Relaxed point defects in La6TeO12 (R-3)

Each is one defect in a periodic cell, named by the atoms that it adds and removes. Nearby atoms may have rearranged, and its site needn't be the most stable one. Unless it was free, the lattice is the bulk crystal's, which may come from another functional.

One O vacancy (La18O35Te3, charge +2), loosely relaxed in r2SCAN:
56
Lattice="0 0 9.9281 5.1769 8.9666 0 -5.1769 8.9666 0" pbc="T T T"
Te -5.167 8.966 0.019
La -2.391 6.394 0.138
La 1.531 7.806 0.13
La 0.812 3.689 0.229
O -0.796 8 0.714
O -1.397 4.263 0.755
O 2.129 5.618 0.794
O 0.492 16.348 1.045
O 3.61 9.367 1.116
O -4.022 10.157 1.074
O -1.088 10.743 2.247
O 1.672 11.57 2.286
O -0.46 13.507 2.254
O -2.169 6.249 2.616
O 1.401 7.723 2.62
O 0.693 3.79 2.749
La -1.623 4.191 3.143
La -0.826 8.2 3.124
La 2.355 5.525 3.18
Te 0.048 11.953 3.317
La 2.75 9.306 3.408
La -3.331 10.819 3.404
La 0.804 15.668 3.469
O 3.768 7.233 3.999
O -2.993 8.624 3.985
O 0.512 10.353 4.342
O -1.554 12.309 4.382
O 1.166 13.158 4.368
O -0.498 7.52 5.522
O -1.105 4.706 5.568
O 1.61 5.605 5.571
O 3.141 9.458 5.746
O -3.915 10.747 5.727
O 0.775 15.908 5.879
La 3.625 7.165 6.435
La -2.807 8.553 6.404
Te -0.006 5.974 6.611
La -0.803 2.336 6.673
La 0.854 9.706 6.759
La -2.405 12.403 6.794
La 1.513 13.835 6.797
O -1.372 10.246 7.257
O 2.163 11.64 7.347
O -0.851 14.051 7.327
O -1.63 6.343 7.648
O 1.117 7.21 7.649
O 0.475 4.418 7.72
O -3.596 8.626 8.835
O -0.486 1.625 8.928
O 4.014 7.816 8.882
O 0.801 9.888 9.187
O -2.202 12.269 9.216
O 1.335 13.681 9.224
La -1.549 10.076 9.692
La 2.328 11.559 9.778
La -0.871 14.222 9.757

One La vacancy (La17O36Te3, charge -3), loosely relaxed in r2SCAN:
56
Lattice="0 0 9.9281 5.1769 8.9666 0 -5.1769 8.9666 0" pbc="T T T"
Te 0.018 17.898 0.041
La 0.808 3.683 0.168
La -2.378 6.37 0.192
La 1.563 7.832 0.176
O -1.367 4.246 0.737
O 2.204 5.652 0.699
O -0.801 8.011 0.734
O 3.558 9.169 1.081
O -3.969 10.059 1.123
O 0.509 16.286 1.056
O -1.136 10.761 2.239
O 1.589 11.587 2.232
O -0.466 13.531 2.204
O 0.817 3.98 2.595
O -2.137 6.275 2.601
O 1.336 7.651 2.601
La 2.41 5.559 3.127
La -1.515 4.059 3.231
La -0.843 8.231 3.168
Te -0.005 11.967 3.288
La 2.767 9.374 3.527
La -3.656 10.819 3.512
La 0.871 15.633 3.496
O -0.772 1.928 3.591
O 3.86 7.204 3.982
O -3.004 8.596 3.994
O -1.594 12.404 4.345
O 1.143 13.165 4.343
O 0.427 10.407 4.36
O -1.118 5.009 5.501
O 1.611 5.687 5.562
O -0.498 7.683 5.615
O 2.747 9.057 5.78
O -3.686 10.672 5.802
O 0.823 15.858 5.902
La 3.642 7.123 6.438
La -2.856 8.624 6.442
Te 0.004 6.073 6.643
La 0.829 9.735 6.793
La -2.551 12.363 6.794
La 1.661 13.758 6.769
O -0.819 13.934 7.31
O -1.42 10.25 7.4
O 2 11.636 7.374
O -1.6 6.398 7.727
O 1.121 7.295 7.698
O 0.558 4.619 7.79
O 4.096 7.732 8.853
O -3.562 8.568 8.887
O -0.445 1.59 9.067
O -2.206 12.266 9.247
O 1.397 13.689 9.215
O 0.804 9.911 9.298
La 2.466 11.505 9.643
La -0.827 14.207 9.684
La -1.565 10.082 9.763

One La vacancy (La17O36Te3, charge -2, atomic moments summing to 0.9 μB), loosely relaxed in r2SCAN:
56
Lattice="0 0 9.9281 5.1769 8.9666 0 -5.1769 8.9666 0" pbc="T T T"
Te 0.016 17.893 0.042
La 0.808 3.682 0.163
La -2.379 6.365 0.191
La 1.566 7.835 0.171
O -1.368 4.246 0.747
O 2.203 5.652 0.704
O -0.801 8.007 0.733
O 3.555 9.164 1.082
O -3.961 10.046 1.13
O 0.506 16.276 1.05
O 1.585 11.582 2.232
O -0.469 13.531 2.209
O -1.155 10.761 2.25
O 0.823 3.972 2.606
O -2.146 6.273 2.607
O 1.344 7.679 2.612
La 2.414 5.563 3.13
La -1.52 4.064 3.228
La -0.851 8.231 3.165
Te -0.007 11.966 3.291
La 2.767 9.38 3.523
La -3.629 10.82 3.491
La 0.857 15.63 3.484
O -0.755 1.91 3.573
O 3.849 7.217 4.006
O -3.02 8.595 4.025
O -1.599 12.406 4.348
O 1.146 13.166 4.339
O 0.423 10.407 4.36
O -1.118 5.015 5.495
O 1.62 5.691 5.566
O -0.493 7.689 5.614
O 2.747 9.106 5.801
O -3.684 10.676 5.818
O 0.811 15.838 5.914
La 3.633 7.13 6.446
La -2.844 8.58 6.464
Te 0.008 6.077 6.638
La 1.691 13.755 6.743
La 0.802 9.739 6.79
La -2.548 12.408 6.786
O -0.824 13.922 7.289
O -1.432 10.246 7.376
O 2.014 11.625 7.353
O -1.6 6.407 7.718
O 1.128 7.304 7.685
O 0.562 4.626 7.786
O 4.098 7.724 8.85
O -3.561 8.568 8.887
O -0.444 1.59 9.077
O -2.206 12.266 9.228
O 1.403 13.669 9.188
O 0.795 9.921 9.284
La 2.473 11.496 9.673
La -0.822 14.197 9.704
La -1.569 10.081 9.775

One Te vacancy (La18O36Te2, charge -6), loosely relaxed in r2SCAN:
56
Lattice="0 0 9.9281 5.1769 8.9666 0 -5.1769 8.9666 0" pbc="T T T"
La 0.806 3.622 0.171
La -2.446 6.463 0.175
La 1.646 7.854 0.171
O -1.398 4.271 0.815
O 2.177 5.622 0.813
O -0.774 8.042 0.813
O 2.916 9.503 1.156
O -3.583 10.663 1.154
O 0.668 15.709 1.156
O -1.005 10.688 2.315
O 1.599 11.724 2.311
O -0.599 13.458 2.313
O 0.752 4.016 2.731
O -2.077 6.308 2.732
O 1.325 7.616 2.729
La -1.552 4.106 3.137
La 2.398 5.573 3.133
La -0.847 8.257 3.134
Te 0 11.957 3.349
La 2.774 9.382 3.403
La -3.611 10.841 3.401
La 0.845 15.648 3.402
O -0.788 1.994 3.942
O 3.847 7.284 3.944
O -3.051 8.657 3.946
O 0.555 10.414 4.415
O -1.614 12.25 4.416
O 1.062 13.21 4.412
O -1.06 4.726 5.513
O 1.616 5.687 5.51
O -0.553 7.523 5.51
O 3.054 9.278 5.977
O -3.843 10.653 5.978
O 0.792 15.94 5.979
La -0.841 2.287 6.521
La 3.616 7.094 6.523
La -2.772 8.555 6.521
Te 0.002 5.98 6.577
La 0.85 9.679 6.79
La -2.397 12.365 6.793
La 1.556 13.83 6.79
O -1.322 10.322 7.197
O 2.081 11.627 7.193
O -0.748 13.919 7.194
O 0.601 4.479 7.613
O -1.597 6.213 7.615
O 1.008 7.249 7.609
O -0.666 2.23 8.769
O 3.586 7.275 8.769
O -2.914 8.435 8.768
O 0.778 9.894 9.113
O -2.174 12.313 9.114
O 1.4 13.665 9.111
La -1.642 10.08 9.754
La 2.447 11.474 9.75
La -0.804 14.319 9.753

One Te vacancy (La18O36Te2, charge -5, atomic moments summing to 0.9 μB), loosely relaxed in r2SCAN:
56
Lattice="0 0 9.9281 5.1769 8.9666 0 -5.1769 8.9666 0" pbc="T T T"
La 0.812 3.635 0.17
La -2.434 6.442 0.188
La 1.617 7.848 0.173
O -1.392 4.269 0.81
O 2.171 5.623 0.802
O -0.775 8.039 0.805
O 2.953 9.51 1.132
O -3.594 10.618 1.135
O 0.654 15.731 1.147
O -1.018 10.693 2.306
O 1.602 11.702 2.303
O -0.588 13.462 2.305
O 0.76 4.002 2.719
O -2.083 6.306 2.725
O 1.334 7.626 2.714
La -1.55 4.102 3.139
La 2.398 5.571 3.132
La -0.844 8.257 3.136
Te 0 11.954 3.343
La 2.773 9.376 3.426
La -3.611 10.842 3.419
La 0.848 15.646 3.415
O -0.785 1.988 3.949
O 3.845 7.284 3.957
O -3.049 8.656 3.957
O 0.551 10.408 4.407
O -1.612 12.251 4.412
O 1.068 13.205 4.404
O -1.067 4.732 5.521
O 1.614 5.686 5.513
O -0.549 7.528 5.518
O 3.053 9.281 5.966
O -3.843 10.652 5.967
O 0.786 15.948 5.973
La -0.845 2.291 6.509
La 3.613 7.095 6.504
La -2.772 8.559 6.498
Te 0.002 5.982 6.583
La 0.849 9.68 6.787
La -2.396 12.365 6.795
La 1.552 13.835 6.787
O -1.331 10.31 7.21
O 2.086 11.632 7.2
O -0.758 13.935 7.206
O 0.591 4.474 7.621
O -1.6 6.235 7.622
O 1.021 7.244 7.619
O -0.651 2.207 8.778
O 3.599 7.319 8.789
O -2.95 8.426 8.792
O 0.78 9.896 9.119
O -2.167 12.313 9.124
O 1.394 13.667 9.116
La 2.437 11.494 9.737
La -1.612 10.087 9.752
La -0.81 14.302 9.755

One interstitial O atom (La18O37Te3, charge -2), loosely relaxed in r2SCAN:
58
Lattice="0 0 9.9281 5.1769 8.9666 0 -5.1769 8.9666 0" pbc="T T T"
La 0.819 3.682 0.174
La -2.397 6.416 0.177
La 1.583 7.832 0.174
O -1.393 4.276 0.681
O 2.165 5.621 0.681
O -0.771 8.026 0.684
O 3.519 9.359 0.933
O -4.005 10.204 0.931
O 0.488 16.3 0.931
O -1.083 10.733 2.213
O 1.595 11.628 2.208
O -0.518 13.498 2.207
O 0.729 3.887 2.562
O -2.179 6.385 2.562
O 1.442 7.656 2.561
O 0 0 3.122
La -1.65 4.183 3.137
La 2.375 5.445 3.135
La -0.731 8.294 3.137
Te -0.001 11.955 3.302
La 3.014 9.279 3.48
La -3.819 10.678 3.481
La 0.807 15.905 3.481
O -0.982 2.273 4.174
O 3.695 6.981 4.174
O -2.718 8.676 4.175
O 0.472 10.392 4.37
O -1.594 12.326 4.369
O 1.113 13.151 4.367
O -1.187 4.846 5.587
O 1.57 5.512 5.584
O -0.387 7.566 5.584
O 3.042 9.265 5.954
O -3.848 10.665 5.952
O 0.8 15.936 5.953
La -0.863 2.313 6.469
La 3.594 7.06 6.47
La -2.74 8.552 6.467
Te -0.001 5.976 6.636
La 0.866 9.689 6.748
La 1.532 13.842 6.748
La -2.396 12.336 6.752
O -1.331 10.261 7.327
O 2.127 11.651 7.321
O -0.798 13.95 7.326
O 0.434 4.392 7.702
O -1.59 6.393 7.702
O 1.155 7.145 7.7
O -0.492 1.578 8.833
O 4.052 7.751 8.834
O -3.566 8.602 8.831
O 0.815 9.906 9.194
O -2.181 12.267 9.198
O 1.364 13.688 9.194
La 2.377 11.542 9.746
La -0.836 14.219 9.75
La -1.548 10.097 9.754
Te 5.176 8.966 9.888

One interstitial O atom (La18O37Te3, charge -1, atomic moments summing to 0.8 μB), loosely relaxed in r2SCAN:
58
Lattice="0 0 9.9281 5.1769 8.9666 0 -5.1769 8.9666 0" pbc="T T T"
La 0.825 3.696 0.172
La -2.393 6.398 0.168
La 1.56 7.835 0.167
O -1.382 4.267 0.695
O 2.169 5.638 0.69
O -0.789 8.022 0.693
O 3.537 9.347 0.969
O -4.03 10.185 0.975
O 0.483 16.315 0.961
O -1.109 10.744 2.237
O 1.602 11.599 2.235
O -0.494 13.517 2.234
O 0.781 3.899 2.574
O -2.193 6.342 2.576
O 1.411 7.692 2.576
O 0.001 17.928 2.981
La -1.604 4.15 3.137
La 2.38 5.507 3.137
La -0.781 8.274 3.137
Te -0.001 11.954 3.311
La 2.902 9.336 3.476
La -3.722 10.752 3.483
La 0.815 15.776 3.476
O -0.912 2.208 4.14
O 3.724 7.075 4.137
O -2.809 8.653 4.141
O 0.471 10.383 4.375
O -1.595 12.333 4.377
O 1.128 13.15 4.371
O -1.171 4.824 5.578
O 1.58 5.541 5.574
O -0.415 7.562 5.574
O 3.018 9.28 5.921
O -3.826 10.677 5.92
O 0.804 15.907 5.92
La -0.846 2.302 6.46
La 3.602 7.078 6.459
La -2.756 8.545 6.46
Te -0.001 5.977 6.63
La 0.847 9.689 6.778
La -2.391 12.35 6.781
La 1.537 13.827 6.778
O -1.349 10.254 7.331
O 2.146 11.639 7.328
O -0.8 13.969 7.333
O 0.447 4.395 7.695
O -1.596 6.382 7.693
O 1.15 7.157 7.69
O -0.488 1.575 8.837
O 4.049 7.756 8.834
O -3.569 8.602 8.835
O 0.807 9.914 9.211
O -2.178 12.272 9.217
O 1.365 13.676 9.211
La -1.545 10.097 9.754
La 2.377 11.545 9.753
La -0.833 14.216 9.754
Te 5.174 8.963 9.882

One interstitial La atom (La19O36Te3, charge +3), relaxed in r2SCAN:
58
Lattice="0 0 9.9281 5.1769 8.9666 0 -5.1769 8.9666 0" pbc="T T T"
La 0.856 3.744 0.16
La -2.362 6.348 0.16
La 1.506 7.837 0.159
O -1.341 4.234 0.747
O 2.176 5.685 0.743
O -0.835 8.005 0.747
O 3.609 9.335 0.945
O -4.071 10.135 0.941
O 0.461 16.39 0.946
O -1.183 10.822 2.321
O 1.571 11.495 2.32
O -0.39 13.545 2.318
O 0.87 3.946 2.633
O -2.193 6.234 2.63
O 1.322 7.744 2.628
La -0.001 0.006 2.785
La -1.433 4.053 3.121
La 2.381 5.697 3.118
La -0.947 8.173 3.119
Te 0 11.956 3.356
La 2.309 9.522 3.668
La -3.258 11.167 3.664
La 0.945 15.179 3.66
O -0.81 1.881 3.896
O 3.943 7.332 3.887
O -3.142 8.718 3.888
O 0.262 10.375 4.472
O -1.508 12.524 4.465
O 1.242 12.981 4.463
O -1.085 4.729 5.54
O 1.621 5.66 5.538
O -0.537 7.535 5.536
O 2.921 9.289 5.887
O -3.769 10.752 5.88
O 0.839 15.82 5.879
La -0.843 2.281 6.413
La 3.615 7.092 6.412
La -2.777 8.551 6.411
Te 0 5.975 6.608
La 0.788 9.675 6.922
La -2.374 12.408 6.92
La 1.579 13.783 6.918
O -1.415 10.223 7.392
O 2.203 11.599 7.389
O -0.793 14.038 7.389
O 0.513 4.414 7.676
O -1.61 6.312 7.674
O 1.098 7.201 7.673
O -0.456 1.592 8.729
O 4.017 7.77 8.732
O -3.569 8.556 8.728
O 0.767 9.925 9.284
O -2.145 12.301 9.285
O 1.374 13.638 9.282
Te -0.001 17.929 9.664
La -1.577 10.092 9.777
La 2.396 11.522 9.776
La -0.823 14.245 9.773

One interstitial Te atom (La18O36Te4, charge +6), loosely relaxed in r2SCAN:
58
Lattice="0 0 9.9281 5.1769 8.9666 0 -5.1769 8.9666 0" pbc="T T T"
Te 5.176 8.965 0.001
La 0.836 3.76 0.157
La -2.342 6.356 0.156
La 1.498 7.816 0.157
O -1.369 4.247 0.786
O 2.18 5.656 0.78
O -0.815 8.024 0.788
O 3.543 9.359 1.026
O -4.018 10.182 1.027
O 0.473 16.321 1.028
O -1.065 10.711 2.256
O 1.602 11.654 2.252
O -0.55 13.492 2.256
O 0.825 3.959 2.698
O -2.165 6.271 2.692
O 1.337 7.699 2.687
La -1.498 4.12 3.151
La 2.353 5.614 3.15
La -0.861 8.197 3.151
La 2.554 9.559 3.163
La -3.353 10.938 3.17
La 0.789 15.363 3.163
Te -0.002 11.952 3.339
O -0.515 1.557 3.94
O -3.566 8.625 3.949
O 4.075 7.731 3.958
O 0.511 10.39 4.377
O -1.607 12.289 4.381
O 1.102 13.175 4.374
Te 5.176 8.966 4.963
O 1.605 5.641 5.548
O -1.103 4.753 5.553
O -0.513 7.539 5.55
O 3.565 9.304 5.98
O -4.078 10.199 5.971
O 0.511 16.373 5.987
Te -0.001 5.977 6.59
La -0.791 2.566 6.768
La 3.348 6.991 6.764
La -2.554 8.372 6.766
La 0.856 9.731 6.778
La -2.355 12.317 6.78
La 1.498 13.808 6.776
O -1.34 10.231 7.242
O 2.162 11.656 7.237
O -0.826 13.97 7.23
O 0.548 4.437 7.673
O -1.605 6.276 7.675
O 1.06 7.219 7.673
O -0.475 1.608 8.901
O 4.016 7.748 8.904
O -3.545 8.571 8.903
O 0.814 9.908 9.142
O 1.367 13.685 9.142
O -2.184 12.274 9.15
La -1.502 10.114 9.771
La 2.343 11.577 9.772
La -0.84 14.171 9.769

One interstitial Te atom (La18O36Te4, charge +4), loosely relaxed in r2SCAN:
58
Lattice="0 0 9.9281 5.1769 8.9666 0 -5.1769 8.9666 0" pbc="T T T"
La 0.837 3.719 0.169
La -2.368 6.372 0.155
La 1.533 7.822 0.157
O -1.369 4.242 0.715
O 2.187 5.647 0.719
O -0.808 8.02 0.714
O 3.564 9.363 1.053
O -4.03 10.157 1.061
O 0.461 16.341 1.063
O 1.59 11.608 2.241
O -1.118 10.75 2.252
O -0.5 13.531 2.257
O 0.85 3.907 2.618
O -2.213 6.266 2.596
O 1.368 7.729 2.594
La -1.491 4.099 3.137
La 2.37 5.619 3.142
La -0.87 8.19 3.133
La 2.619 9.515 3.246
La -3.436 10.875 3.276
Te -0.006 11.962 3.324
La 0.807 15.483 3.269
O -2.953 8.587 4.145
O -0.825 2.073 4.172
O 3.751 7.283 4.155
O 0.524 10.399 4.37
O -1.622 12.281 4.372
O 1.088 13.199 4.368
Te 5.145 8.971 4.939
O -1.17 4.841 5.563
O 1.574 5.532 5.565
O -0.393 7.562 5.562
O 3.54 9.271 6.008
O -4.082 10.249 5.962
O 0.546 16.359 5.975
La -0.832 2.599 6.648
Te 0.002 5.979 6.611
La -2.515 8.399 6.625
La 3.349 6.933 6.652
La 0.885 9.726 6.777
La -2.375 12.291 6.778
La 1.487 13.842 6.771
O -1.31 10.243 7.233
O 2.134 11.678 7.226
O -0.825 13.932 7.227
O 0.495 4.424 7.689
O -1.597 6.335 7.677
O 1.107 7.183 7.683
O -0.482 1.6 8.887
O 4.027 7.735 8.896
O -3.546 8.581 8.887
O 0.821 9.911 9.128
O -2.178 12.258 9.137
O 1.36 13.685 9.125
La -1.515 10.089 9.762
La 2.363 11.57 9.758
La -0.844 14.182 9.767
Te 0.001 17.93 9.908

One interstitial Te atom (La18O36Te4, charge +5, atomic moments summing to 0.9 μB), loosely relaxed in r2SCAN:
58
Lattice="0 0 9.9281 5.1769 8.9666 0 -5.1769 8.9666 0" pbc="T T T"
La 0.839 3.744 0.165
La -2.356 6.36 0.161
La 1.508 7.824 0.161
O 2.185 5.66 0.748
O -1.369 4.239 0.754
O -0.821 8.024 0.754
O 3.551 9.354 1.044
O -4.029 10.176 1.046
O 0.473 16.333 1.049
O -1.093 10.733 2.255
O 1.6 11.622 2.252
O -0.515 13.51 2.256
O -2.17 6.25 2.648
O 1.323 7.711 2.643
O 0.843 3.964 2.657
La -1.483 4.093 3.143
La 2.367 5.639 3.142
La -0.89 8.194 3.142
La 2.577 9.524 3.209
La -3.394 10.933 3.217
La 0.808 15.409 3.215
Te -0.001 11.955 3.331
O -0.641 1.841 4.021
O 3.887 7.488 4.029
O -3.246 8.592 4.025
O 0.51 10.39 4.374
O -1.61 12.295 4.375
O 1.105 13.178 4.371
Te 5.173 8.967 4.941
O -1.129 4.781 5.556
O 1.594 5.603 5.552
O -0.475 7.547 5.552
O 3.529 9.296 5.989
O -4.061 10.238 5.975
O 0.535 16.339 5.989
Te -0.001 5.978 6.595
La -0.806 2.566 6.715
La 3.357 6.975 6.712
La -2.55 8.383 6.71
La 0.875 9.731 6.778
La -2.365 12.302 6.777
La 1.489 13.827 6.777
O -1.326 10.233 7.242
O 2.153 11.669 7.238
O -0.83 13.955 7.234
O 0.527 4.43 7.676
O -1.602 6.298 7.676
O 1.078 7.206 7.674
O -0.482 1.603 8.895
O 4.023 7.742 8.899
O -3.547 8.578 8.896
O 0.812 9.91 9.138
O -2.182 12.27 9.145
O 1.365 13.682 9.139
La -1.515 10.105 9.771
La 2.353 11.567 9.772
La -0.84 14.181 9.773
Te 5.176 8.964 9.925

O in place of one La atom (La17O37Te3, charge +1, atomic moments summing to 1.8 μB), loosely relaxed in r2SCAN:
57
Lattice="0 0 9.9281 5.1769 8.9666 0 -5.1769 8.9666 0" pbc="T T T"
La 1.55 7.801 0.123
Te 0.001 17.898 0.05
La 0.79 3.703 0.192
La -2.4 6.363 0.159
O 2.209 5.654 0.75
O -0.797 7.99 0.691
O -1.401 4.264 0.787
O 3.502 9.192 1.088
O -3.991 10.043 1.144
O 0.449 16.264 1.051
O -1.108 10.722 2.301
O 1.601 11.571 2.261
O -0.469 13.519 2.257
O -2.215 6.311 2.59
O 1.365 7.728 2.598
O 0.793 3.984 2.676
La -0.886 8.221 3.142
La -1.588 4.167 3.245
La 2.399 5.591 3.172
Te 0.005 11.96 3.339
La 2.778 9.389 3.375
O -0.747 1.951 3.46
La -3.541 10.818 3.503
La 0.805 15.681 3.469
O -3.045 8.586 4.033
O 3.752 7.337 4.148
O 0.541 10.405 4.416
O -1.58 12.358 4.399
O 1.162 13.163 4.372
O -1.193 5.02 5.525
O 1.568 5.679 5.568
O -0.494 7.696 5.585
O -3.767 10.707 5.785
O 0.777 15.81 5.931
O 3.253 9.599 6.051
La 3.623 7.027 6.54
La -2.964 8.626 6.471
Te -0.038 6.078 6.635
O 3.618 10.805 6.553
La 1.633 13.853 6.719
La 0.59 9.6 6.78
La -2.637 12.39 6.805
O 2.547 11.425 7.121
O -0.879 13.976 7.311
O -1.449 10.239 7.364
O 1.137 7.359 7.61
O -1.644 6.477 7.69
O 0.522 4.694 7.842
O 4.057 7.747 8.858
O -3.585 8.569 8.903
O -0.494 1.601 9.112
O 0.817 9.969 9.133
O 1.424 13.519 9.064
O -2.23 12.258 9.259
La -1.595 10.078 9.786
La -0.824 14.14 9.751
La 2.479 11.479 9.856

O in place of one La atom (La17O37Te3, charge -1), loosely relaxed in r2SCAN:
57
Lattice="0 0 9.9281 5.1769 8.9666 0 -5.1769 8.9666 0" pbc="T T T"
Te 0.012 17.885 0.061
La 0.814 3.72 0.213
La -2.391 6.338 0.185
La 1.556 7.825 0.18
O 2.241 5.674 0.707
O -0.814 7.985 0.699
O -1.383 4.245 0.773
O 0.479 16.247 1.049
O 3.528 9.166 1.101
O -3.955 10.013 1.146
O -0.447 13.526 2.231
O -1.118 10.741 2.281
O 1.602 11.562 2.266
O 0.836 4.035 2.64
O -2.191 6.282 2.6
O 1.346 7.695 2.606
La 2.424 5.602 3.143
La -0.868 8.214 3.145
La -1.502 4.082 3.262
Te 0 11.965 3.325
O -0.766 1.91 3.479
La 2.763 9.429 3.488
La -3.644 10.833 3.499
La 0.831 15.667 3.484
O -3.031 8.594 4.026
O 3.799 7.319 4.125
O 0.47 10.414 4.42
O -1.583 12.403 4.377
O 1.154 13.17 4.37
O -1.148 5.021 5.528
O 1.593 5.711 5.581
O -0.493 7.708 5.614
O -3.738 10.713 5.803
O 0.804 15.825 5.931
O 3.045 9.453 6.072
O 3.33 10.89 6.249
La 3.651 7.08 6.512
La -2.955 8.667 6.458
Te -0.018 6.086 6.652
La 1.661 13.826 6.725
La 0.629 9.632 6.808
La -2.613 12.398 6.795
O 2.321 11.443 7.165
O -0.834 13.987 7.303
O -1.449 10.263 7.393
O 1.139 7.352 7.647
O -1.62 6.445 7.72
O 0.541 4.672 7.829
O 4.079 7.734 8.865
O -3.587 8.562 8.893
O -0.458 1.598 9.122
O 1.435 13.527 9.083
O 0.807 9.964 9.208
O -2.219 12.265 9.251
La -0.808 14.151 9.719
La -1.59 10.08 9.796
La 2.521 11.46 9.794

O in place of one La atom (La17O37Te3, charge -3), loosely relaxed in r2SCAN:
57
Lattice="0 0 9.9281 5.1769 8.9666 0 -5.1769 8.9666 0" pbc="T T T"
Te -5.137 8.939 0.034
La 0.842 3.654 0.153
La -2.311 6.38 0.192
La 1.617 7.8 0.182
O -1.336 4.219 0.735
O 2.251 5.617 0.701
O -0.751 8.019 0.747
O 0.556 16.294 1.043
O 3.6 9.156 1.104
O -3.938 10.075 1.101
O -1.092 10.763 2.235
O 1.629 11.579 2.22
O -0.412 13.522 2.195
O 0.858 3.971 2.584
O -2.089 6.266 2.602
O 1.377 7.628 2.606
La 2.46 5.546 3.124
La -1.468 4.045 3.227
La -0.798 8.226 3.16
Te 0.038 11.963 3.286
La 2.807 9.37 3.509
La -3.62 10.818 3.502
La 0.905 15.635 3.452
O -0.73 1.92 3.599
O 3.902 7.202 3.962
O -2.973 8.595 3.974
O 0.464 10.393 4.349
O -1.542 12.4 4.345
O 1.195 13.163 4.33
O -1.091 4.992 5.497
O 1.643 5.665 5.542
O -0.458 7.66 5.604
O 2.781 9.061 5.753
O -3.633 10.692 5.794
O 0.846 15.86 5.872
La 3.66 7.134 6.418
La -2.849 8.635 6.425
Te 0.048 6.038 6.632
La 1.688 13.855 6.722
La 0.829 9.598 6.755
La -2.434 12.341 6.797
O 2.347 11.559 7.23
O -0.829 14.029 7.333
O -1.409 10.165 7.415
O 0.882 11.834 7.514
O -1.545 6.398 7.72
O 1.173 7.251 7.684
O 0.608 4.585 7.772
O 4.116 7.738 8.857
O -3.549 8.581 8.868
O -0.468 1.596 9.077
O -2.148 12.248 9.231
O 1.472 13.766 9.209
O 0.891 9.837 9.307
La 2.43 11.534 9.678
La -0.779 14.212 9.681
La -1.517 10.068 9.758

O in place of one La atom (La17O37Te3, charge -5), loosely relaxed in r2SCAN:
57
Lattice="0 0 9.9281 5.1769 8.9666 0 -5.1769 8.9666 0" pbc="T T T"
Te -5.124 8.939 0.033
La 0.855 3.654 0.175
La -2.324 6.367 0.193
La 1.629 7.82 0.198
O -1.333 4.23 0.691
O 2.235 5.624 0.65
O -0.732 8.005 0.694
O 0.571 16.302 1.033
O 3.618 9.165 1.101
O -3.944 10.077 1.098
O -1.125 10.703 2.196
O 1.665 11.559 2.168
O -0.463 13.575 2.167
O 0.816 3.969 2.528
O -2.067 6.308 2.545
O 1.398 7.597 2.568
La 2.465 5.47 3.139
La -1.516 4.087 3.233
La -0.754 8.25 3.155
Te 0.04 11.896 3.249
La 2.819 9.316 3.537
La 0.928 15.631 3.472
O -0.783 1.953 3.644
La -3.672 10.846 3.551
O 3.896 7.161 3.998
O -2.941 8.614 4.003
O 0.58 9.955 4.292
O -2.117 12.472 4.407
O 1.587 13.56 4.369
O -1.007 4.953 5.548
O 1.644 5.759 5.591
O -0.498 7.636 5.649
O 2.873 9.073 5.824
O -3.768 10.623 5.882
O 0.835 15.909 5.931
La 3.684 7.109 6.441
La -2.845 8.642 6.438
Te 0.059 6.053 6.669
La 0.843 9.595 6.69
La -2.529 12.362 6.739
La 1.758 13.885 6.67
O 2.359 11.555 7.207
O -0.862 13.996 7.327
O -1.401 10.197 7.372
O 0.886 11.858 7.356
O 1.151 7.287 7.729
O 0.626 4.608 7.812
O -1.539 6.38 7.758
O 4.131 7.731 8.867
O -3.53 8.587 8.875
O -0.456 1.585 9.054
O 1.46 13.717 9.24
O 0.896 9.879 9.296
O -2.142 12.225 9.269
La -1.493 10.06 9.725
La 2.451 11.543 9.669
La -0.784 14.174 9.681

O in place of one La atom (La17O37Te3, charge -2, atomic moments summing to 0.9 μB), loosely relaxed in r2SCAN:
57
Lattice="0 0 9.9281 5.1769 8.9666 0 -5.1769 8.9666 0" pbc="T T T"
Te -5.139 8.931 0.027
La 0.857 3.681 0.162
La -2.327 6.346 0.186
La 1.616 7.802 0.19
O -1.332 4.216 0.747
O 2.27 5.634 0.69
O -0.773 7.987 0.708
O 0.539 16.277 1.03
O 3.587 9.185 1.092
O -3.936 10.061 1.089
O -1.079 10.756 2.238
O 1.648 11.563 2.245
O -0.394 13.518 2.202
O 0.868 3.991 2.588
O -2.11 6.273 2.591
O 1.379 7.647 2.601
La 2.469 5.556 3.121
La -0.805 8.223 3.145
La -1.452 4.06 3.238
Te 0.042 11.959 3.299
La 0.886 15.653 3.439
La 2.803 9.387 3.532
La -3.618 10.828 3.479
O -0.732 1.924 3.579
O 3.884 7.227 3.993
O -2.974 8.603 3.978
O -1.54 12.403 4.347
O 1.203 13.164 4.346
O 0.464 10.394 4.376
O -1.105 4.972 5.514
O 1.634 5.674 5.545
O -0.466 7.64 5.605
O 2.795 9.125 5.835
O -3.66 10.726 5.778
O 0.85 15.872 5.873
La 3.668 7.132 6.436
La -2.893 8.686 6.426
Te 0.041 6.02 6.639
La 1.738 13.935 6.691
La 0.763 9.51 6.769
La -2.46 12.375 6.782
O 2.331 11.52 7.211
O -0.811 14.035 7.328
O -1.416 10.193 7.403
O 0.956 11.839 7.415
O -1.549 6.392 7.727
O 1.166 7.237 7.691
O 0.593 4.571 7.774
O 4.097 7.734 8.866
O -3.56 8.567 8.861
O -0.463 1.595 9.064
O -2.145 12.252 9.231
O 1.494 13.641 9.155
O 0.889 9.877 9.276
La -0.772 14.188 9.682
La -1.525 10.066 9.762
La 2.513 11.466 9.8
